Relaxed point defects in NaHf2Au3O6 (C2/m)

Each is one defect in a periodic cell, named by the atoms that it adds and removes. Nearby atoms may have rearranged, and its site needn't be the most stable one. Unless it was free, the lattice is the bulk crystal's, which may come from another functional.

One O vacancy (Au15Hf10Na5O29, charge +2), loosely relaxed in r2SCAN:
59
Lattice="7.6379 0 -6.1939 0 9.9069 0 6.6864 4.9534 6.1753" pbc="T T T"
O 6.528 1.867 -5.128
O 6.936 4.955 -5.122
O 6.536 8.045 -5.126
Au 6.627 1.794 -3.085
Au 9.522 2.97 -3.121
Au 6.69 4.957 -3.096
Au 9.534 6.942 -3.124
Au 6.632 8.124 -3.084
Au 3.699 0.003 -2.997
Au 10.392 9.911 -2.988
O 9.683 3.052 -1.096
O 3.97 3.336 -1.091
O 6.47 4.95 -1.064
O 12.078 4.95 -1.055
O 3.966 6.57 -1.1
O 9.676 6.864 -1.095
O 12.549 7.995 -1.11
O 9.259 9.903 -1.083
O 12.541 11.815 -1.105
O 6.758 8.067 -1.045
O 6.745 11.748 -1.045
O 3.406 9.907 -0.871
Hf 2.928 1.894 -0.285
Hf 2.927 8.012 -0.29
Na 8.63 4.955 -0.112
Hf 8.575 11.519 -0.067
Hf 5.804 3.338 0.037
Hf 5.804 6.57 0.019
Hf 11.417 6.604 0.029
Hf 14.285 8.249 -0.013
Hf 8.578 8.295 -0.04
Na 11.436 9.907 0.021
Hf 14.283 11.565 -0.017
Hf 11.417 13.211 0.046
Na 5.671 9.908 0.166
Na 2.868 4.956 0.435
O 1.786 2.959 1.035
O 7.563 3.114 1.036
O 7.551 6.793 1.037
O 1.785 6.956 1.033
O 4.565 7.976 0.983
O 10.358 8.068 1.036
O 10.349 11.74 1.028
O 4.567 11.838 0.992
O 5.104 4.958 1.133
O 10.718 4.955 1.12
O 7.869 9.912 1.076
Au 4.786 7.99 3.029
Au 10.501 11.58 3.039
Au 4.788 11.819 3.036
Au 4.79 4.954 3.141
Au 7.648 6.731 3.065
Au 10.494 8.23 3.05
Au 7.65 9.908 3.114
Au 7.637 13.082 3.064
O 7.718 6.79 5.104
O 7.716 13.025 5.101
O 7.403 9.908 5.154
Na 6.594 4.953 5.975

One Hf vacancy (Au15Hf9Na5O30, charge -4), relaxed in r2SCAN:
59
Lattice="7.6379 0 -6.1939 0 9.9069 0 6.6864 4.9534 6.1753" pbc="T T T"
O 6.576 8.22 -5.183
O 6.348 1.6 -4.997
O 6.806 5.297 -5.003
Au 9.642 3.142 -3.065
Au 6.643 5.052 -3.054
Au 9.505 6.719 -3.094
Au 6.664 8.215 -3.145
Au 9.584 9.898 -3.107
Au 6.645 1.706 -3.049
O 12.192 8.02 -1.188
O 4.01 3.107 -1.064
O 12.102 4.942 -1.097
O 3.899 6.748 -1.063
O 6.764 8.061 -1.097
O 3.71 9.851 -1.054
O 9.299 9.901 -1.083
O 12.503 11.802 -1.086
O 9.644 3.083 -1.023
O 6.453 4.906 -1.026
O 9.547 6.717 -1.048
O 6.844 11.774 -1.022
Hf 5.704 6.584 -0.06
Hf 8.593 8.218 -0.069
Na 0 0.168 0.001
Hf 2.804 1.692 -0.031
Na 2.716 4.89 0.005
Na 8.58 4.929 -0.016
Hf 11.517 6.65 -0.005
Hf 2.853 8.284 -0.044
Na 11.604 9.845 -0.024
Na 5.745 9.884 -0.009
Hf 8.617 11.538 0.012
Hf 11.474 13.238 0.025
Hf 5.729 3.264 0.06
O 10.618 4.905 1.025
O 7.47 6.815 0.991
O 4.686 8.032 0.993
O 10.318 8.066 1.042
O 7.872 9.865 1.002
O 4.77 11.664 1.022
O 10.412 11.71 1.035
O 7.563 3.101 1.071
O 5.023 4.952 1.055
O 1.813 6.848 1.059
O 2.22 9.894 1.07
O 2.127 3.06 1.159
Au 7.687 6.644 3.017
Au 4.675 8.095 3.036
Au 7.68 10 3.033
Au 4.736 4.953 3.079
Au 10.498 8.124 3.078
Au 10.508 11.625 3.073
Au 4.825 11.672 3.068
Au 7.653 13.169 3.118
Au 10.506 14.818 3.073
O 7.976 6.529 4.964
O 7.509 10.227 4.982
O 7.758 13.165 5.153
Hf 6.687 11.512 6.162

One Au vacancy (Au14Hf10Na5O30, charge -1), relaxed in r2SCAN:
59
Lattice="7.6379 0 -6.1939 0 9.9069 0 6.6864 4.9534 6.1753" pbc="T T T"
Hf 7.618 6.548 -6.155
Hf 7.62 3.356 -6.142
O 6.928 4.953 -5.186
O 6.564 1.833 -5.141
O 6.575 8.072 -5.138
Au 3.82 0.002 -3.092
Au 6.691 1.777 -3.106
Au 9.565 3.157 -3.108
Au 9.558 6.747 -3.104
Au 6.679 8.131 -3.1
Au 9.554 9.906 -3.11
O 3.943 3.103 -1.066
O 9.687 3.093 -1.071
O 12.143 4.949 -1.071
O 3.937 6.805 -1.066
O 9.673 6.811 -1.066
O 12.538 8.042 -1.066
O 6.806 8.07 -1.064
O 3.571 9.904 -1.062
O 9.314 9.902 -1.077
O 6.796 11.741 -1.068
O 12.53 11.771 -1.063
O 6.443 4.951 -1.018
Na 8.58 4.952 -0.056
Hf 5.75 6.548 -0.061
Hf 2.866 1.659 -0.012
Hf 5.753 3.358 -0.048
Na 2.865 4.954 -0.005
Hf 11.467 6.606 -0.015
Hf 2.866 8.247 0.003
Hf 8.589 8.253 -0.013
Na 5.721 9.907 0.038
Na 11.476 9.905 0.033
Hf 8.588 11.56 -0.039
Hf 11.469 13.206 0.009
O 7.527 3.086 1.034
O 10.745 4.957 1.05
O 7.517 6.817 1.038
O 4.651 8.034 1.045
O 10.382 8.046 1.039
O 7.913 9.911 1.042
O 4.644 11.781 1.046
O 10.368 11.769 1.04
O 1.796 3.103 1.055
O 4.974 4.955 1.07
O 1.789 6.804 1.057
O 2.162 9.909 1.053
Au 4.728 4.955 3.087
Au 7.649 6.753 3.083
Au 4.772 8.107 3.082
Au 10.497 8.114 3.076
Au 7.692 9.907 3.077
Au 4.78 11.707 3.083
Au 10.495 11.708 3.076
Au 7.641 13.06 3.081
O 7.768 6.825 5.12
O 7.442 9.904 5.094
O 7.776 12.984 5.118
Na 6.699 4.95 6.123

One interstitial O atom (Au15Hf10Na5O31, charge -2), loosely relaxed in r2SCAN:
61
Lattice="7.6379 0 -6.1939 0 9.9069 0 6.6864 4.9534 6.1753" pbc="T T T"
Na 7.61 0.055 -6.17
Hf 7.72 6.776 -5.927
O 6.542 1.875 -5.144
O 6.948 4.963 -5.09
O 6.159 7.864 -4.987
O 8.556 8.36 -4.999
Au 9.531 3.21 -3.165
Au 9.68 6.47 -3.174
Au 6.673 1.787 -3.115
Au 6.706 4.973 -3.08
Au 6.488 8.101 -3.019
Au 9.806 10.021 -3.009
O 4.025 3.12 -1.117
O 9.583 3.099 -1.111
O 6.444 5.003 -1.065
O 12.185 4.97 -1.07
O 9.66 6.808 -1.106
O 3.933 6.878 -1.068
O 3.448 9.864 -1.079
O 6.765 11.75 -1.078
O 12.608 11.832 -1.059
O 6.781 8.121 -1.016
O 12.521 8.069 -1.042
O 9.326 9.891 -1.042
Na 2.838 4.956 -0.544
Hf 2.912 1.678 -0.085
Hf 11.401 13.187 -0.11
Hf 0.018 3.377 -0.003
Hf 5.763 3.352 0.011
Na 8.575 4.974 0.001
Hf 11.449 6.603 -0.021
Hf 5.655 6.655 -0.031
Hf 8.581 8.241 -0.03
Na 5.64 9.906 0.031
Na 11.51 9.958 0.021
Hf 8.555 11.531 -0.041
Hf 2.689 8.256 0.259
O 1.814 3.115 0.987
O 7.552 3.124 0.995
O 10.714 4.959 1.015
O 2.076 6.286 0.967
O 7.515 6.818 1.035
O 10.374 8.058 1.016
O 7.843 9.892 1.03
O 10.292 11.759 1.007
O 4.704 11.859 1.038
O 5.081 4.987 1.061
O 4.646 8.051 1.089
O 2.619 10.136 1.227
Au 10.526 8.109 3.038
Au 7.701 12.965 3.036
Au 10.404 4.923 3.064
Au 4.816 4.976 3.086
Au 7.638 6.741 3.075
Au 4.765 8.132 3.117
Au 7.535 9.913 3.071
Au 10.459 11.727 3.067
Au 4.85 11.773 3.096
O 7.841 12.849 5.023
O 7.745 6.807 5.121
O 7.282 9.935 5.093

One interstitial Na atom (Au15Hf10Na6O30, charge +1), relaxed in r2SCAN:
61
Lattice="7.6379 0 -6.1939 0 9.9069 0 6.6864 4.9534 6.1753" pbc="T T T"
Hf 7.654 3.29 -6.168
O 6.542 1.875 -5.102
O 6.97 4.933 -5.107
O 6.55 7.98 -5.104
Na 7.687 9.88 -4.742
Au 6.619 1.911 -3.05
Au 9.544 3.138 -3.095
Au 3.836 3.153 -3.086
Au 6.717 4.93 -3.07
Au 3.835 6.723 -3.09
Au 9.55 6.727 -3.095
Au 6.614 7.952 -3.053
Au 3.834 9.889 -3.087
Au 9.835 9.888 -3.003
O 9.676 3.082 -1.057
O 12.064 4.927 -1.126
O 3.962 6.799 -1.054
O 9.667 6.786 -1.056
O 12.568 8.004 -1.062
O 3.536 9.878 -1.072
O 12.555 11.761 -1.063
O 3.977 3.071 -1.05
O 6.459 4.923 -1.038
O 6.816 8.025 -1.043
O 9.392 9.879 -1.022
O 6.801 11.748 -1.039
Na 2.872 4.934 -0.129
Hf 2.902 1.635 -0.005
Hf 5.744 3.285 0.04
Na 8.615 4.93 0.015
Hf 0.014 6.57 -0.002
Hf 5.743 6.576 0
Hf 11.451 6.588 -0.022
Hf 2.903 8.227 0.029
Hf 8.611 8.239 -0.001
Na 5.739 9.883 -0.025
Hf 8.609 11.529 -0.032
Hf 11.452 13.18 -0.002
Na 11.485 9.885 0.087
O 7.556 3.071 1.042
O 4.953 4.937 1.019
O 7.539 6.79 1.041
O 7.89 9.889 1.039
O 10.379 11.745 1.049
O 1.8 3.049 1.062
O 10.818 4.934 1.072
O 1.787 6.807 1.063
O 4.69 8.03 1.056
O 10.393 8.022 1.053
O 2.293 9.89 1.128
O 4.678 11.728 1.056
Au 4.503 4.934 3
Au 7.744 6.868 3.052
Au 4.802 8.091 3.097
Au 7.627 9.89 3.071
Au 4.807 11.679 3.094
Au 7.741 12.904 3.055
Na 6.663 4.933 4.713
O 7.8 6.83 5.105
O 7.381 9.88 5.108
O 7.81 12.94 5.108

One interstitial Hf atom (Au15Hf11Na5O30, charge +4), relaxed in r2SCAN:
61
Lattice="7.6379 0 -6.1939 0 9.9069 0 6.6864 4.9534 6.1753" pbc="T T T"
O 6.766 1.527 -5.098
O 6.979 4.954 -5.07
O 6.769 8.385 -5.095
Hf 7.868 9.914 -4.27
Au 9.517 3.018 -3.077
Au 3.829 3.178 -3.102
Au 3.834 6.73 -3.109
Au 9.529 6.877 -3.081
Au 6.53 1.939 -3.006
Au 6.666 4.954 -3.048
Au 6.541 7.978 -3.007
Au 3.874 9.908 -3.049
Au 10.445 9.917 -2.716
O 3.954 3.112 -1.071
O 9.667 3.081 -1.052
O 12 4.948 -1.137
O 3.951 6.797 -1.078
O 9.656 6.827 -1.053
O 9.085 9.9 -1.126
O 6.361 4.947 -1.033
O 6.741 8.017 -1.012
O 12.591 7.975 -0.973
O 3.637 9.907 -1.011
O 6.729 11.791 -1.01
O 12.588 11.844 -0.971
Hf 2.888 1.685 -0.105
Na 2.878 4.955 -0.107
Na 8.549 4.955 -0.063
Hf 2.889 8.22 -0.101
Hf 0.047 3.327 0.023
Hf 0.048 6.578 0.016
Hf 11.387 6.585 -0.031
Hf 8.559 8.262 0.03
Hf 8.557 11.551 0.005
Hf 11.392 13.23 -0.006
Hf 5.693 3.322 0.09
Hf 5.694 6.58 0.07
Na 5.712 9.903 0.124
Na 11.483 9.905 0.213
O 1.778 9.906 0.785
O 7.521 3.126 1.023
O 7.509 6.781 1.027
O 10.386 8.05 1.044
O 10.378 11.756 1.039
O 1.76 2.962 1.106
O 4.899 4.955 1.071
O 10.803 4.959 1.104
O 1.76 6.94 1.103
O 4.577 8.03 1.106
O 7.892 9.91 1.093
O 4.574 11.776 1.11
Au 4.519 4.948 3.04
Au 7.696 6.896 3.019
Au 7.691 12.91 3.016
Au 4.801 8.035 3.14
Au 7.664 9.903 3.117
Au 4.805 11.778 3.142
Na 6.707 4.949 4.886
O 7.815 6.97 5.032
O 7.822 12.836 5.028
O 7.413 9.905 5.161

One interstitial Hf atom (Au15Hf11Na5O30, charge +3, atomic moments summing to 0.8 μB), loosely relaxed in r2SCAN:
61
Lattice="7.6379 0 -6.1939 0 9.9069 0 6.6864 4.9534 6.1753" pbc="T T T"
Hf 7.676 3.329 -6.154
O 6.737 1.585 -5.082
O 6.953 4.954 -5.064
O 6.74 8.324 -5.078
Hf 7.873 9.911 -4.394
Au 9.519 3.018 -3.055
Au 3.842 3.177 -3.086
Au 3.848 6.728 -3.09
Au 9.527 6.882 -3.059
Au 6.548 1.936 -2.988
Au 6.652 4.953 -3.044
Au 6.551 7.978 -2.986
Au 3.922 9.91 -3.019
Au 10.234 9.911 -3.013
O 3.948 3.112 -1.06
O 12.036 4.949 -1.124
O 3.946 6.793 -1.065
O 9.665 3.089 -1.027
O 6.367 4.95 -1.03
O 9.652 6.814 -1.028
O 6.765 8.039 -0.993
O 12.581 7.988 -0.963
O 3.704 9.907 -0.972
O 9.256 9.903 -0.951
O 6.753 11.77 -0.993
O 12.578 11.831 -0.96
Hf 2.879 1.682 -0.099
Na 2.865 4.953 -0.057
Hf 2.881 8.223 -0.101
Na 8.555 4.952 -0.045
Hf 0.038 6.577 0.033
Hf 11.392 6.584 -0.027
Hf 8.584 11.53 0.033
Hf 11.398 13.231 -0.006
Hf 5.703 3.318 0.088
Hf 5.704 6.587 0.075
Hf 8.586 8.285 0.052
Na 11.453 9.906 0.11
Na 5.715 9.905 0.19
O 1.59 9.904 0.458
O 7.521 3.141 1.025
O 7.511 6.769 1.03
O 1.756 2.949 1.12
O 4.905 4.954 1.068
O 10.831 4.958 1.125
O 1.754 6.96 1.117
O 4.576 8.015 1.101
O 10.411 8.036 1.068
O 7.856 9.909 1.137
O 4.572 11.796 1.107
O 10.403 11.772 1.066
Au 4.524 4.949 3.043
Au 7.713 6.928 3.009
Au 7.705 12.878 3.005
Au 7.626 9.905 3.148
Au 4.786 8.034 3.151
Au 4.794 11.776 3.154
Na 6.762 4.949 4.797
O 7.828 7.05 5.01
O 7.835 12.755 5.004
O 7.405 9.906 5.188

One interstitial Au atom (Au16Hf10Na5O30, charge +3), loosely relaxed in r2SCAN:
61
Lattice="7.6379 0 -6.1939 0 9.9069 0 6.6864 4.9534 6.1753" pbc="T T T"
O 6.5 1.888 -5.146
O 6.975 4.919 -5.102
O 6.416 7.846 -5.075
Au 8.309 9.59 -3.709
Au 6.653 1.833 -3.139
Au 9.529 3.027 -3.101
Au 6.718 4.912 -3.085
Au 9.535 6.841 -3.142
Au 6.469 7.889 -3.06
Au 3.848 9.895 -3.119
Au 10.736 10.184 -2.56
O 12.643 11.912 -1.165
O 9.647 3.022 -1.088
O 3.944 3.055 -1.105
O 12.086 4.939 -1.144
O 6.429 4.963 -1.081
O 3.94 6.78 -1.075
O 9.644 6.821 -1.121
O 6.747 7.986 -1.071
O 12.561 7.979 -1.099
O 3.604 9.907 -1.098
O 6.815 11.736 -1.118
O 9.343 9.87 -0.965
Hf 5.734 3.293 -0.099
Na 2.848 4.925 -0.068
Hf 11.422 6.575 -0.053
Hf 2.859 8.26 -0.074
Hf 2.867 1.63 -0.005
Hf 0.006 3.285 0.002
Na 8.579 4.93 -0.001
Hf 0.004 6.565 0.003
Hf 8.558 8.231 -0.04
Na 5.71 9.883 -0.032
Hf 8.566 11.504 0.014
Hf 11.42 13.2 -0.048
Hf 5.69 6.565 0.05
Na 11.427 9.861 0.464
O 2.07 9.894 0.902
O 7.486 3.077 1.02
O 4.989 4.894 1.029
O 10.77 4.927 1.027
O 1.777 6.844 1.039
O 7.822 9.861 1.047
O 4.677 11.779 1.024
O 1.783 3.044 1.071
O 7.483 6.799 1.052
O 10.312 7.943 1.056
O 4.606 8.029 1.066
O 10.328 11.798 1.072
Au 4.697 4.946 3.032
Au 4.955 11.873 3.014
Au 7.643 12.961 3.029
Au 7.648 6.839 3.056
Au 4.771 8.031 3.087
Au 10.47 7.979 3.065
Au 7.58 9.876 3.069
Au 10.47 11.752 3.089
O 7.785 12.91 5.046
O 7.805 6.878 5.065
O 7.342 9.887 5.099
Na 6.697 4.952 5.585

One interstitial Au atom (Au16Hf10Na5O30, charge +1), relaxed in r2SCAN:
61
Lattice="7.6379 0 -6.1939 0 9.9069 0 6.6864 4.9534 6.1753" pbc="T T T"
O 6.482 1.946 -5.109
O 6.985 4.932 -5.122
O 6.525 7.953 -5.136
Au 8.354 9.986 -3.687
Au 6.557 1.915 -3.078
Au 3.814 3.132 -3.088
Au 9.559 3.059 -3.132
Au 6.714 4.931 -3.104
Au 9.567 6.794 -3.116
Au 6.624 7.99 -3.105
Au 10.782 9.758 -2.545
O 9.676 3.041 -1.1
O 3.973 3.11 -1.065
O 6.45 4.903 -1.093
O 12.144 4.921 -1.126
O 3.949 6.754 -1.08
O 9.667 6.826 -1.083
O 12.655 7.9 -1.142
O 6.838 8.026 -1.083
O 3.654 9.866 -1.113
O 6.799 11.763 -1.064
O 12.603 11.804 -1.112
O 9.369 9.882 -0.93
Hf 2.895 1.609 -0.09
Na 8.613 4.929 -0.055
Hf 5.755 6.566 -0.082
Hf 11.452 6.578 -0.065
Hf 0.043 3.276 0.012
Hf 5.74 3.288 0.031
Na 2.883 4.927 -0.002
Hf 0.035 6.578 -0.013
Hf 2.896 8.232 -0.028
Hf 8.598 8.244 0.039
Na 5.747 9.882 -0.044
Hf 8.596 11.53 -0.018
Hf 11.456 13.182 -0.047
Na 11.464 9.894 0.403
O 2.135 9.882 0.889
O 1.828 3.03 1.029
O 7.545 3.103 1.032
O 10.783 4.932 1.005
O 5.043 4.951 1.04
O 7.523 6.743 1.014
O 1.814 6.811 1.045
O 4.701 8.003 1.008
O 4.66 11.73 1.026
O 10.365 11.792 1.049
O 10.385 7.983 1.057
O 7.831 9.893 1.056
Au 7.681 6.716 3.037
Au 4.946 7.935 3.022
Au 4.865 11.768 3.05
Au 10.552 14.832 3.035
Au 4.776 4.923 3.05
Au 7.625 9.884 3.083
Au 10.507 11.69 3.073
Au 7.673 13.033 3.056
O 7.794 6.818 5.069
O 7.398 9.875 5.115
O 7.811 12.933 5.081
Na 6.704 4.918 5.755

One interstitial Au atom (Au16Hf10Na5O30, charge +2, atomic moments summing to 1 μB), relaxed in r2SCAN:
61
Lattice="7.6379 0 -6.1939 0 9.9069 0 6.6864 4.9534 6.1753" pbc="T T T"
O 6.497 1.89 -5.143
O 6.967 4.921 -5.11
O 6.424 7.866 -5.087
Au 8.315 9.641 -3.709
Au 6.631 1.839 -3.123
Au 9.525 3.048 -3.107
Au 6.703 4.918 -3.093
Au 9.537 6.817 -3.137
Au 6.483 7.913 -3.066
Au 10.73 10.127 -2.557
O 12.637 11.896 -1.156
O 9.639 3.029 -1.084
O 3.931 3.081 -1.091
O 12.092 4.938 -1.136
O 6.427 4.959 -1.084
O 3.939 6.767 -1.073
O 9.643 6.817 -1.11
O 6.753 7.999 -1.067
O 12.565 7.973 -1.103
O 3.614 9.904 -1.103
O 6.807 11.738 -1.101
O 9.335 9.876 -0.951
Hf 5.727 3.293 -0.088
Hf 2.862 8.255 -0.078
Hf 11.418 13.193 -0.055
Hf 2.865 1.629 -0.018
Hf 0.003 3.281 -0.002
Na 2.846 4.93 -0.045
Na 8.578 4.93 -0.018
Hf 0.007 6.573 0.006
Hf 5.697 6.567 0.038
Hf 11.423 6.579 -0.049
Hf 8.561 8.232 -0.031
Na 5.712 9.884 -0.03
Hf 8.564 11.51 0.022
Na 11.43 9.863 0.438
O 2.081 9.89 0.891
O 7.488 3.092 1.018
O 4.993 4.901 1.031
O 10.76 4.926 1.016
O 1.787 6.833 1.033
O 7.494 6.777 1.038
O 4.617 8.03 1.048
O 4.672 11.768 1.016
O 1.783 3.045 1.06
O 10.323 7.96 1.051
O 7.812 9.864 1.051
O 10.337 11.786 1.061
Au 4.711 4.94 3.038
Au 4.943 11.853 3.016
Au 7.645 13 3.033
Au 10.524 14.845 3.047
Au 7.647 6.792 3.052
Au 4.794 8.024 3.071
Au 10.468 8.024 3.07
Au 7.586 9.877 3.077
Au 10.474 11.708 3.085
O 7.793 6.861 5.07
O 7.35 9.888 5.108
O 7.778 12.925 5.057
Na 6.687 4.948 5.63

O in place of one Na atom (Au15Hf10Na4O31, charge -1), loosely relaxed in r2SCAN:
60
Lattice="7.6379 0 -6.1939 0 9.9069 0 6.6864 4.9534 6.1753" pbc="T T T"
O 6.981 4.944 -5.161
O 6.51 2.071 -5.004
O 6.514 7.823 -5.004
Au 9.546 3.111 -3.062
Au 3.836 3.172 -3.067
Au 6.736 4.946 -3.138
Au 3.849 6.725 -3.074
Au 9.558 6.787 -3.063
Au 6.685 1.844 -3.02
Au 6.678 8.062 -3.02
Au 9.633 9.9 -3.03
O 11.64 4.942 -1.397
O 6.494 4.946 -1.104
O 12.559 7.97 -1.086
O 3.567 9.901 -1.056
O 12.561 11.827 -1.085
O 9.704 3.03 -1.025
O 3.947 3.083 -1.04
O 3.945 6.811 -1.044
O 9.701 6.866 -1.023
O 6.844 8.118 -1.002
O 9.32 9.901 -1.012
O 6.84 11.681 -1
O 12.839 4.954 -0.474
Hf 5.761 3.28 -0.07
Na 2.859 4.948 -0.066
Na 8.627 4.946 -0.103
Hf 5.759 6.612 -0.076
Hf 2.855 1.625 0.035
Hf 0.022 3.257 -0.007
Hf 0.023 6.632 -0.001
Hf 2.856 8.268 0.035
Na 11.511 9.901 -0.044
Hf 11.514 6.587 0.07
Hf 8.631 8.251 0.062
Na 5.741 9.901 0.067
Hf 8.632 11.553 0.058
Hf 11.521 13.217 0.067
O 5.032 4.946 0.927
O 7.535 3.136 1.033
O 10.654 4.946 1.039
O 7.529 6.763 1.032
O 4.701 8.019 1.036
O 4.696 11.78 1.038
O 1.793 3.07 1.087
O 1.794 6.822 1.087
O 10.439 8.063 1.074
O 7.92 9.902 1.107
O 10.44 11.741 1.068
O 2.322 9.899 1.159
Au 4.544 4.947 2.854
Au 10.457 4.951 3.083
Au 7.691 6.733 3.068
Au 4.815 8.056 3.074
Au 7.657 9.901 3.123
Au 4.825 11.748 3.074
Au 7.682 13.067 3.071
O 7.856 6.878 5.086
O 7.391 9.899 5.134
O 7.861 12.913 5.086

O in place of one Na atom (Au15Hf10Na4O31, charge -3), loosely relaxed in r2SCAN:
60
Lattice="7.6379 0 -6.1939 0 9.9069 0 6.6864 4.9534 6.1753" pbc="T T T"
Hf 7.629 6.549 -6.175
Hf 7.708 3.065 -6.011
O 8.476 1.374 -5.284
O 6.955 4.896 -5.113
O 6.465 7.925 -5.09
O 6.128 2.111 -4.966
Au 9.632 3.345 -3.182
Au 6.713 4.896 -3.107
Au 9.517 6.71 -3.109
Au 6.629 8.093 -3.089
Au 6.509 1.821 -3.026
Au 9.821 9.786 -2.997
O 4.006 3.02 -1.084
O 9.657 3.066 -1.12
O 6.451 4.853 -1.087
O 12.026 4.919 -1.138
O 3.944 6.747 -1.131
O 9.571 6.818 -1.068
O 12.608 7.915 -1.105
O 6.764 8.099 -1.062
O 3.395 9.896 -1.096
O 12.508 11.743 -1.059
O 9.292 9.873 -1.041
O 6.759 11.678 -1.016
Na 2.766 4.846 -0.619
Na 8.584 4.905 -0.068
Hf 5.737 6.531 -0.119
Hf 11.414 6.594 -0.091
Hf 8.574 11.552 -0.077
Hf 5.655 3.235 0.039
Hf 2.861 8.201 -0.029
Na 11.517 9.831 -0.034
Na 5.609 9.886 0.02
Hf 11.473 13.21 -0.017
Hf 8.539 8.261 0.05
Hf 2.643 1.588 0.176
O 7.509 6.703 0.937
O 7.542 3.085 1.021
O 2.033 3.537 0.983
O 5.079 4.94 1.036
O 10.699 4.932 1.026
O 4.71 7.886 0.999
O 10.314 8.081 1.011
O 7.805 9.927 1.028
O 10.348 11.735 0.992
O 1.766 6.803 1.056
O 4.617 11.736 1.081
O 2.736 9.684 1.277
Au 7.757 6.893 2.949
Au 10.497 11.668 3.014
Au 4.754 4.923 3.05
Au 10.373 4.953 3.059
Au 4.852 7.97 3.05
Au 10.504 8.117 3.066
Au 7.476 9.93 3.066
Au 4.774 11.675 3.103
Au 7.655 13.017 3.065
O 8.011 7.232 4.882
O 7.218 9.896 5.082
O 7.795 12.868 5.085

O in place of one Na atom (Au15Hf10Na4O31, charge -2, atomic moments summing to 0.9 μB), relaxed in r2SCAN:
60
Lattice="7.6379 0 -6.1939 0 9.9069 0 6.6864 4.9534 6.1753" pbc="T T T"
O 7.03 4.945 -5.157
O 6.479 2.166 -4.987
O 6.48 7.728 -4.989
Au 9.532 3.066 -3.084
Au 3.836 3.164 -3.066
Au 6.755 4.943 -3.139
Au 3.84 6.738 -3.076
Au 9.539 6.828 -3.075
Au 6.665 1.879 -3.015
Au 6.663 8.026 -3.019
Au 9.655 9.898 -3.016
O 11.363 4.946 -1.469
O 9.698 2.978 -1.057
O 6.484 4.938 -1.109
O 12.577 7.983 -1.104
O 3.568 9.894 -1.071
O 12.578 11.816 -1.104
O 3.954 3.101 -1.029
O 3.941 6.796 -1.036
O 9.691 6.921 -1.046
O 6.856 8.113 -1
O 9.338 9.898 -0.995
O 6.844 11.697 -0.993
Na 8.664 4.946 -0.248
O 12.941 4.952 -0.152
Hf 5.77 6.61 -0.083
Hf 2.862 1.622 0.011
Hf 5.772 3.286 -0.036
Na 2.865 4.948 -0.002
Hf 11.559 6.498 -0.002
Hf 2.863 8.269 0.04
Na 5.76 9.902 0.029
Hf 11.564 13.307 -0.004
Hf 8.661 8.242 0.094
Na 11.522 9.9 0.057
Hf 8.663 11.56 0.071
O 7.549 3.148 1.036
O 10.559 4.947 1.027
O 5.073 4.957 0.97
O 7.532 6.747 1.026
O 4.717 8.033 1.021
O 4.703 11.762 1.027
O 1.801 3.055 1.067
O 1.798 6.83 1.075
O 10.446 8.027 1.082
O 7.909 9.905 1.105
O 10.441 11.78 1.073
O 2.348 9.905 1.164
Au 4.454 4.955 2.881
Au 10.413 4.945 3.058
Au 7.688 6.719 3.058
Au 4.821 8.067 3.061
Au 7.658 9.899 3.12
Au 4.826 11.729 3.063
Au 7.683 13.077 3.071
O 7.86 6.867 5.074
O 7.414 9.899 5.132
O 7.87 12.927 5.085
Hf 6.705 8.208 6.158
Hf 6.705 11.587 6.158

O in place of one Hf atom (Au15Hf9Na5O31, charge -4), loosely relaxed in r2SCAN:
60
Lattice="7.6379 0 -6.1939 0 9.9069 0 6.6864 4.9534 6.1753" pbc="T T T"
Na 7.607 0.191 -6.143
O 6.538 8.237 -5.181
O 6.289 1.608 -4.959
O 6.777 5.311 -5.001
Au 6.631 8.224 -3.15
Au 6.606 5.051 -3.059
Au 9.491 6.708 -3.109
Au 9.576 9.95 -3.095
Au 6.626 1.717 -3.021
Au 9.703 3.225 -2.936
O 12.161 8.017 -1.18
O 3.978 3.099 -1.085
O 12.086 4.951 -1.086
O 9.532 6.689 -1.067
O 3.869 6.77 -1.059
O 6.721 8.067 -1.116
O 3.717 9.853 -1.05
O 9.275 9.947 -1.078
O 12.462 11.824 -1.093
O 6.399 4.904 -1.038
O 6.843 11.784 -0.998
O 9.568 3.088 -0.942
Na 2.662 4.917 -0.25
Hf 8.573 8.221 -0.155
Hf 2.765 1.679 -0.091
Na 8.533 4.934 -0.006
Hf 5.678 6.587 -0.047
Hf 11.481 6.651 0.01
Hf 2.828 8.302 -0.033
Na 11.591 9.85 -0.025
Na 5.727 9.876 -0.009
Hf 14.286 11.544 -0.016
Hf 11.441 13.245 0.022
Hf 5.694 3.263 0.06
Hf 8.575 11.531 0.113
O 1.345 3.003 0.427
O 7.466 6.827 0.931
O 10.585 4.909 1.026
O 4.663 8.038 1.003
O 10.265 8.075 1.019
O 7.825 9.817 0.98
O 4.739 11.644 1.004
O 7.509 3.114 1.102
O 5.037 4.959 1.07
O 1.795 6.846 1.051
O 2.217 9.942 1.084
O 10.411 11.692 1.05
O 2.511 3.348 1.326
Au 7.711 6.513 2.923
Au 4.646 8.097 3.045
Au 7.609 10.02 2.989
Au 4.753 4.971 3.093
Au 10.446 8.126 3.055
Au 10.484 11.631 3.082
Au 4.795 11.663 3.055
Au 7.612 13.196 3.148
Au 10.493 14.81 3.074
O 8.01 6.221 4.833
O 7.406 10.315 4.914
O 7.735 13.175 5.185
